Relaxed structures from a DFT study of cyclo[CH2CH2CH2CHCH] adsorbed on Al-terminated RuAl(100)

They can include metastable forms and reference structures, such as a clean host or a free molecule. Learned potentials proposed many of the starting structures, and made any amorphous part.

A slab (Al48C5H8Ru36), relaxed in rev-vdW-DF2 with the first 48 atoms held:
97
Lattice="10.7907 0 0 -4.1503 9.9606 0 0 0 27.5" pbc="T T F"
Al 0 0 6
Al 4.15 0.83 6
Al 8.3 1.66 6
Al 1.66 2.49 6
Al 5.81 3.32 6
Al -0.83 4.15 6
Al 3.32 4.98 6
Al 7.471 5.81 6
Al 0.83 6.64 6
Al 4.98 7.471 6
Al -1.66 8.3 6
Al 2.49 9.131 6
Ru 2.075 0.415 7.496
Ru 6.225 1.245 7.496
Ru -0.415 2.075 7.496
Ru 3.735 2.905 7.496
Ru 7.886 3.735 7.496
Ru 1.245 4.565 7.496
Ru 5.395 5.395 7.496
Ru -1.245 6.225 7.496
Ru 2.905 7.056 7.496
Ru 7.055 7.886 7.496
Ru 0.415 8.716 7.496
Ru 4.565 9.546 7.496
Al 0 0 8.993
Al 4.15 0.83 8.993
Al 8.3 1.66 8.993
Al 1.66 2.49 8.993
Al 5.81 3.32 8.993
Al -0.83 4.15 8.993
Al 3.32 4.98 8.993
Al 7.471 5.81 8.993
Al 0.83 6.64 8.993
Al 4.98 7.471 8.993
Al -1.66 8.3 8.993
Al 2.49 9.131 8.993
Ru 2.075 0.415 10.489
Ru 6.225 1.245 10.489
Ru -0.415 2.075 10.489
Ru 3.735 2.905 10.489
Ru 7.886 3.735 10.489
Ru 1.245 4.565 10.489
Ru 5.395 5.395 10.489
Ru -1.245 6.225 10.489
Ru 2.905 7.056 10.489
Ru 7.055 7.886 10.489
Ru 0.415 8.716 10.489
Ru 4.565 9.546 10.489
Al 0.006 0.005 11.988
Al 4.139 0.827 11.976
Al 8.298 1.665 11.973
Al 1.656 2.484 11.974
Al 5.809 3.331 11.976
Al -0.83 4.138 11.974
Al 3.324 4.986 11.974
Al 7.472 5.806 11.973
Al 0.842 6.645 11.974
Al 4.978 7.463 11.988
Al -1.656 8.301 11.973
Al 2.485 9.131 11.973
Ru 2.049 0.406 13.546
Ru 6.213 1.253 13.53
Ru -0.414 2.046 13.543
Ru 3.73 2.908 13.522
Ru 7.886 3.733 13.532
Ru 1.248 4.563 13.521
Ru 5.393 5.423 13.545
Ru -1.23 6.215 13.524
Ru 2.932 7.065 13.542
Ru 7.042 7.894 13.496
Ru 0.417 8.716 13.532
Ru 4.577 9.537 13.481
Al 4.128 0.826 14.793
Al 8.302 1.627 14.793
Al 1.652 2.482 14.801
Al 5.806 3.342 14.793
Al -0.826 4.124 14.793
Al 3.325 4.991 14.801
Al 7.471 5.839 14.782
Al 0.856 6.646 14.792
Al -1.687 8.289 14.782
Al 2.521 9.142 14.793
Al 5.005 7.516 15.047
Al 6.606 9.919 15.049
H 8.789 1.153 16.983
C 5.237 8.143 16.967
H 3.142 8.854 16.986
C 6.113 9.464 16.968
H 5.757 7.355 17.543
H -3.75 9.292 17.546
C 9.413 0.548 17.705
C 3.944 8.517 17.706
H 10.013 1.296 18.248
H 3.492 7.672 18.25
C 4.291 9.72 18.591
H 7.562 0.342 18.913
H 4.818 9.371 19.495

A slab (Al48C5H8Ru36), relaxed in rev-vdW-DF2 with the first 48 atoms held:
97
Lattice="10.7907 0 0 -4.1503 9.9606 0 0 0 27.5" pbc="T T F"
Al 0 0 6
Al 4.15 0.83 6
Al 8.3 1.66 6
Al 1.66 2.49 6
Al 5.81 3.32 6
Al -0.83 4.15 6
Al 3.32 4.98 6
Al 7.471 5.81 6
Al 0.83 6.64 6
Al 4.98 7.471 6
Al -1.66 8.3 6
Al 2.49 9.131 6
Ru 2.075 0.415 7.496
Ru 6.225 1.245 7.496
Ru -0.415 2.075 7.496
Ru 3.735 2.905 7.496
Ru 7.886 3.735 7.496
Ru 1.245 4.565 7.496
Ru 5.395 5.395 7.496
Ru -1.245 6.225 7.496
Ru 2.905 7.056 7.496
Ru 7.055 7.886 7.496
Ru 0.415 8.716 7.496
Ru 4.565 9.546 7.496
Al 0 0 8.993
Al 4.15 0.83 8.993
Al 8.3 1.66 8.993
Al 1.66 2.49 8.993
Al 5.81 3.32 8.993
Al -0.83 4.15 8.993
Al 3.32 4.98 8.993
Al 7.471 5.81 8.993
Al 0.83 6.64 8.993
Al 4.98 7.471 8.993
Al -1.66 8.3 8.993
Al 2.49 9.131 8.993
Ru 2.075 0.415 10.489
Ru 6.225 1.245 10.489
Ru -0.415 2.075 10.489
Ru 3.735 2.905 10.489
Ru 7.886 3.735 10.489
Ru 1.245 4.565 10.489
Ru 5.395 5.395 10.489
Ru -1.245 6.225 10.489
Ru 2.905 7.056 10.489
Ru 7.055 7.886 10.489
Ru 0.415 8.716 10.489
Ru 4.565 9.546 10.489
Al -0.001 0.012 11.974
Al 4.152 0.819 11.976
Al 8.304 1.666 11.974
Al 1.662 2.485 11.973
Al 5.821 3.323 11.976
Al -0.836 4.145 11.988
Al 3.326 4.98 11.973
Al 7.467 5.81 11.973
Al 0.832 6.648 11.988
Al 4.968 7.466 11.974
Al -1.661 8.304 11.973
Al 2.486 9.125 11.974
Ru 2.075 0.416 13.532
Ru 6.231 1.242 13.522
Ru -0.416 2.104 13.543
Ru 3.747 2.897 13.53
Ru 7.912 3.744 13.545
Ru 1.233 4.573 13.482
Ru 5.394 5.395 13.532
Ru -1.231 6.216 13.497
Ru 2.878 7.045 13.543
Ru 7.041 7.895 13.525
Ru 0.417 8.687 13.546
Ru 4.562 9.548 13.521
Al -0.004 0.027 14.793
Al 4.155 0.808 14.793
Al 8.309 1.668 14.801
Al 1.659 2.523 14.793
Al 5.833 3.324 14.793
Al 3.289 4.968 14.793
Al 7.497 5.821 14.782
Al 4.954 7.464 14.793
Al -1.66 8.271 14.782
Al 2.486 9.12 14.801
Al -0.796 4.191 15.05
Al 0.806 6.593 15.051
H 1.161 2.989 16.994
C -0.306 4.645 16.971
H 2.665 5.238 16.993
C 0.575 5.963 16.971
H -1.234 4.821 17.547
H 0.057 6.752 17.549
C 0.537 3.598 17.712
C 1.865 5.583 17.712
H -0.069 2.854 18.254
H 2.322 6.427 18.253
C 1.51 4.384 18.599
H 2.385 3.798 18.925
H 0.982 4.737 19.501

A slab (Al48C5H8Ru36), relaxed in rev-vdW-DF2 with the first 48 atoms held:
97
Lattice="10.7907 0 0 -4.1503 9.9606 0 0 0 27.5" pbc="T T F"
Al 0 0 6
Al 4.15 0.83 6
Al 8.3 1.66 6
Al 1.66 2.49 6
Al 5.81 3.32 6
Al -0.83 4.15 6
Al 3.32 4.98 6
Al 7.471 5.81 6
Al 0.83 6.64 6
Al 4.98 7.471 6
Al -1.66 8.3 6
Al 2.49 9.131 6
Ru 2.075 0.415 7.496
Ru 6.225 1.245 7.496
Ru -0.415 2.075 7.496
Ru 3.735 2.905 7.496
Ru 7.886 3.735 7.496
Ru 1.245 4.565 7.496
Ru 5.395 5.395 7.496
Ru -1.245 6.225 7.496
Ru 2.905 7.056 7.496
Ru 7.055 7.886 7.496
Ru 0.415 8.716 7.496
Ru 4.565 9.546 7.496
Al 0 0 8.993
Al 4.15 0.83 8.993
Al 8.3 1.66 8.993
Al 1.66 2.49 8.993
Al 5.81 3.32 8.993
Al -0.83 4.15 8.993
Al 3.32 4.98 8.993
Al 7.471 5.81 8.993
Al 0.83 6.64 8.993
Al 4.98 7.471 8.993
Al -1.66 8.3 8.993
Al 2.49 9.131 8.993
Ru 2.075 0.415 10.489
Ru 6.225 1.245 10.489
Ru -0.415 2.075 10.489
Ru 3.735 2.905 10.489
Ru 7.886 3.735 10.489
Ru 1.245 4.565 10.489
Ru 5.395 5.395 10.489
Ru -1.245 6.225 10.489
Ru 2.905 7.056 10.489
Ru 7.055 7.886 10.489
Ru 0.415 8.716 10.489
Ru 4.565 9.546 10.489
Al 4.15 0.843 11.974
Al 8.302 1.649 11.976
Al 1.664 2.496 11.974
Al 5.813 3.315 11.973
Al -0.819 4.153 11.976
Al 3.314 4.976 11.988
Al 7.476 5.81 11.973
Al 0.826 6.64 11.973
Al 4.982 7.478 11.988
Al -1.672 8.296 11.974
Al 2.489 9.134 11.973
Al 6.636 9.955 11.974
Ru 2.072 0.417 13.521
Ru 6.225 1.247 13.532
Ru -0.41 2.072 13.522
Ru 3.734 2.934 13.543
Ru 7.898 3.727 13.53
Ru 1.272 4.574 13.546
Ru 5.383 5.404 13.482
Ru -1.246 6.225 13.532
Ru 2.919 7.046 13.496
Ru 7.028 7.875 13.543
Ru 0.4 8.725 13.525
Ru 4.567 9.518 13.546
Al 4.146 0.857 14.793
Al 8.305 1.638 14.793
Al 1.668 2.498 14.801
Al 5.809 3.353 14.793
Al -0.808 4.154 14.793
Al 7.439 5.798 14.793
Al 0.857 6.652 14.782
Al -1.686 8.294 14.793
Al 2.49 9.101 14.782
Al 6.636 9.95 14.801
Al 3.355 5.021 15.051
Al 4.956 7.423 15.051
H 5.317 3.824 16.995
C 3.846 5.477 16.972
H 6.816 6.074 16.992
C 4.725 6.796 16.971
H 2.918 5.651 17.549
H 4.207 7.584 17.549
C 4.692 4.43 17.713
C 6.016 6.418 17.712
H 4.088 3.686 18.255
H 6.472 7.263 18.253
C 5.664 5.219 18.599
H 6.54 4.634 18.925
H 5.135 5.571 19.502

A slab (Al48C5H8Ru36), relaxed in rev-vdW-DF2 with the first 48 atoms held:
97
Lattice="10.7907 0 0 -4.1503 9.9606 0 0 0 27.5" pbc="T T F"
Al 0 0 6
Al 4.15 0.83 6
Al 8.3 1.66 6
Al 1.66 2.49 6
Al 5.81 3.32 6
Al -0.83 4.15 6
Al 3.32 4.98 6
Al 7.471 5.81 6
Al 0.83 6.64 6
Al 4.98 7.471 6
Al -1.66 8.3 6
Al 2.49 9.131 6
Ru 2.075 0.415 7.496
Ru 6.225 1.245 7.496
Ru -0.415 2.075 7.496
Ru 3.735 2.905 7.496
Ru 7.886 3.735 7.496
Ru 1.245 4.565 7.496
Ru 5.395 5.395 7.496
Ru -1.245 6.225 7.496
Ru 2.905 7.056 7.496
Ru 7.055 7.886 7.496
Ru 0.415 8.716 7.496
Ru 4.565 9.546 7.496
Al 0 0 8.993
Al 4.15 0.83 8.993
Al 8.3 1.66 8.993
Al 1.66 2.49 8.993
Al 5.81 3.32 8.993
Al -0.83 4.15 8.993
Al 3.32 4.98 8.993
Al 7.471 5.81 8.993
Al 0.83 6.64 8.993
Al 4.98 7.471 8.993
Al -1.66 8.3 8.993
Al 2.49 9.131 8.993
Ru 2.075 0.415 10.489
Ru 6.225 1.245 10.489
Ru -0.415 2.075 10.489
Ru 3.735 2.905 10.489
Ru 7.886 3.735 10.489
Ru 1.245 4.565 10.489
Ru 5.395 5.395 10.489
Ru -1.245 6.225 10.489
Ru 2.905 7.056 10.489
Ru 7.055 7.886 10.489
Ru 0.415 8.716 10.489
Ru 4.565 9.546 10.489
Al 4.15 0.843 11.976
Al 8.302 1.647 11.975
Al 1.665 2.496 11.975
Al 5.81 3.316 11.973
Al -0.817 4.154 11.974
Al 3.316 4.971 11.987
Al 7.473 5.811 11.971
Al 0.826 6.64 11.973
Al 4.986 7.477 11.988
Al -1.671 8.298 11.975
Al 2.489 9.136 11.972
Al 6.636 9.956 11.975
Ru 2.072 0.419 13.522
Ru 6.226 1.245 13.533
Ru -0.411 2.073 13.522
Ru 7.9 3.725 13.523
Ru 1.274 4.575 13.545
Ru 5.377 5.405 13.491
Ru -1.244 6.226 13.528
Ru 2.921 7.045 13.484
Ru 7.029 7.878 13.544
Ru 0.402 8.723 13.529
Ru 4.569 9.517 13.549
Ru 3.733 2.936 13.552
Al 4.147 0.851 14.794
Al 8.305 1.636 14.794
Al 1.664 2.5 14.804
Al 5.811 3.353 14.783
Al -0.804 4.157 14.791
Al 7.444 5.799 14.772
Al 0.858 6.652 14.788
Al -1.683 8.295 14.793
Al 2.493 9.096 14.78
Al 6.638 9.954 14.803
Al 3.343 5.033 15.063
Al 4.949 7.43 15.06
H 1.457 6.451 16.901
C 3.582 5.703 16.982
C 4.713 6.793 16.983
H 2.505 8.539 17.112
H 5.684 6.323 17.234
H 3.862 4.862 17.645
C 2.35 6.414 17.591
C 2.774 7.851 17.949
H 4.763 8.789 17.975
C 4.298 7.792 18.075
H 1.965 5.877 18.472
H 2.263 8.251 18.838
H 4.561 7.41 19.081

A slab (Al48C5H8Ru36), relaxed in rev-vdW-DF2 with the first 48 atoms held:
97
Lattice="10.7907 0 0 -4.1503 9.9606 0 0 0 27.5" pbc="T T F"
Al 0 0 6
Al 4.15 0.83 6
Al 8.3 1.66 6
Al 1.66 2.49 6
Al 5.81 3.32 6
Al -0.83 4.15 6
Al 3.32 4.98 6
Al 7.471 5.81 6
Al 0.83 6.64 6
Al 4.98 7.471 6
Al -1.66 8.3 6
Al 2.49 9.131 6
Ru 2.075 0.415 7.496
Ru 6.225 1.245 7.496
Ru -0.415 2.075 7.496
Ru 3.735 2.905 7.496
Ru 7.886 3.735 7.496
Ru 1.245 4.565 7.496
Ru 5.395 5.395 7.496
Ru -1.245 6.225 7.496
Ru 2.905 7.056 7.496
Ru 7.055 7.886 7.496
Ru 0.415 8.716 7.496
Ru 4.565 9.546 7.496
Al 0 0 8.993
Al 4.15 0.83 8.993
Al 8.3 1.66 8.993
Al 1.66 2.49 8.993
Al 5.81 3.32 8.993
Al -0.83 4.15 8.993
Al 3.32 4.98 8.993
Al 7.471 5.81 8.993
Al 0.83 6.64 8.993
Al 4.98 7.471 8.993
Al -1.66 8.3 8.993
Al 2.49 9.131 8.993
Ru 2.075 0.415 10.489
Ru 6.225 1.245 10.489
Ru -0.415 2.075 10.489
Ru 3.735 2.905 10.489
Ru 7.886 3.735 10.489
Ru 1.245 4.565 10.489
Ru 5.395 5.395 10.489
Ru -1.245 6.225 10.489
Ru 2.905 7.056 10.489
Ru 7.055 7.886 10.489
Ru 0.415 8.716 10.489
Ru 4.565 9.546 10.489
Al 4.155 0.835 11.975
Al 8.3 1.656 11.973
Al 1.672 2.494 11.974
Al 5.806 3.311 11.987
Al -0.828 4.151 11.971
Al 3.316 4.98 11.972
Al 7.477 5.817 11.988
Al 0.818 6.638 11.975
Al 4.979 7.476 11.972
Al -1.664 8.295 11.975
Al 2.489 9.144 11.976
Al 6.641 9.947 11.975
Ru 2.079 0.413 13.522
Ru -0.401 2.065 13.524
Ru 3.764 2.914 13.544
Ru 7.867 3.745 13.493
Ru 1.245 4.565 13.528
Ru 5.41 5.385 13.483
Ru -1.273 6.218 13.546
Ru 2.892 7.063 13.529
Ru 7.058 7.856 13.55
Ru 0.411 8.719 13.522
Ru 4.566 9.546 13.533
Ru 6.223 1.276 13.552
Al 4.154 0.84 14.804
Al 8.3 1.693 14.784
Al 1.686 2.497 14.791
Al -0.857 4.139 14.773
Al 3.347 4.991 14.786
Al 0.807 6.635 14.793
Al 4.982 7.436 14.78
Al -1.663 8.294 14.803
Al 2.487 9.151 14.794
Al 6.645 9.937 14.794
Al 5.831 3.373 15.062
Al 7.436 5.771 15.062
H 3.931 4.779 16.896
C 6.061 4.045 16.982
C 7.188 5.138 16.986
H 4.965 6.873 17.103
H 8.158 4.673 17.247
H 6.342 3.204 17.646
C 4.824 4.749 17.587
C 5.237 6.189 17.942
H 7.22 7.14 17.969
C 6.762 6.14 18.072
H 4.44 4.212 18.47
H 4.72 6.588 18.828
H 7.024 5.766 19.081
